Hf3Fe4Sn (R-3m)

Hf3Fe4Sn was built from Hf3Ru4Al (R-3m; itself a constructed crystal) by replacing Ru by Fe, then replacing Al by Sn.

Method
The geometry is from r2SCAN (our DFT code, 500 eV cutoff) under symmetry constraints. Values from the hybrid HSE06 (our DFT code) and PBEsol (VASP) follow a separate relaxation.

Computing times, on virtual CPUs of a shared AMD EPYC server
Method | k-points | One run
r2SCAN (our DFT code) | 9×9×9 | 91 s on 1 CPU
r2SCAN (VASP) | 9×9×9 | not given
PBEsol (VASP) | 9×9×9 | not given
r2SCAN+rVV10 (our DFT code) | 9×9×9 | 52 s on 1 CPU
HSE06 (our DFT code) | 9×9×9 | 50 s on 16 CPUs
RPA@r2SCAN (VASP) | n/a | not given
One run is the wall time to compute the 8-atom cell from scratch, at fixed geometry with those k-points, plus any analysis of its bands, orbitals and charges, which differs between methods. The RPA's time for a cell covers about twenty starts of its program, on the primitive cell and several k-meshes, which count as one run.

The properties listed below are for a state with no moment on Fe.

Properties
Band gap (eV): r2SCAN gives 0.56, HSE06 gives 1.45, PBEsol gives 0.09
Formation energy (eV/atom): r2SCAN gives −0.085, HSE06 gives 0.127, PBEsol gives −0.360
Volume per atom (Å³): r2SCAN gives 14.97, HSE06 gives 14.99, PBEsol gives 14.61
Harmonic-mean electron mass (m_e): HSE06 gives 0.522
Harmonic-mean hole mass (m_e): r2SCAN gives 0.38, HSE06 gives 0.41

In r2SCAN the gap is direct; the conduction edge is mainly Fe d. VdW-DF2 in the program VASP disagrees on the volume per atom, giving 16.16 Å³.

Stability
At 0 K, rVV10 in our DFT code finds no imaginary vibration at the zone centre. The RPA's numerical error is about 5 meV per atom in a crystal with a clear gap and 15 in one without, or at times three times that, so it doesn't resolve smaller differences. Its formation energies count from magnetic elements whose own energies can be 0.1 to 0.2 eV per atom off. In RPA@r2SCAN (VASP), at the r2SCAN geometry, this crystal's formation energy from the elements is −0.298 eV/atom.

Structure
The crystal is trigonal (R-3m). Its primitive cell in POSCAR format:
Hf3Fe4Sn
1.0
-2.1897 3.7926 0
2.1897 3.7926 0
-2.1897 -1.2642 -7.2114
Sn Fe Hf
1 4 3
Direct
0.5 0 0.5
0.1229 0.7542 0.6313
0.8771 0.2458 0.3687
0.3735 0.2529 0.8794
0.6265 0.7471 0.1206
0 0 0
0.2476 0.5048 0.2572
0.7524 0.4952 0.7428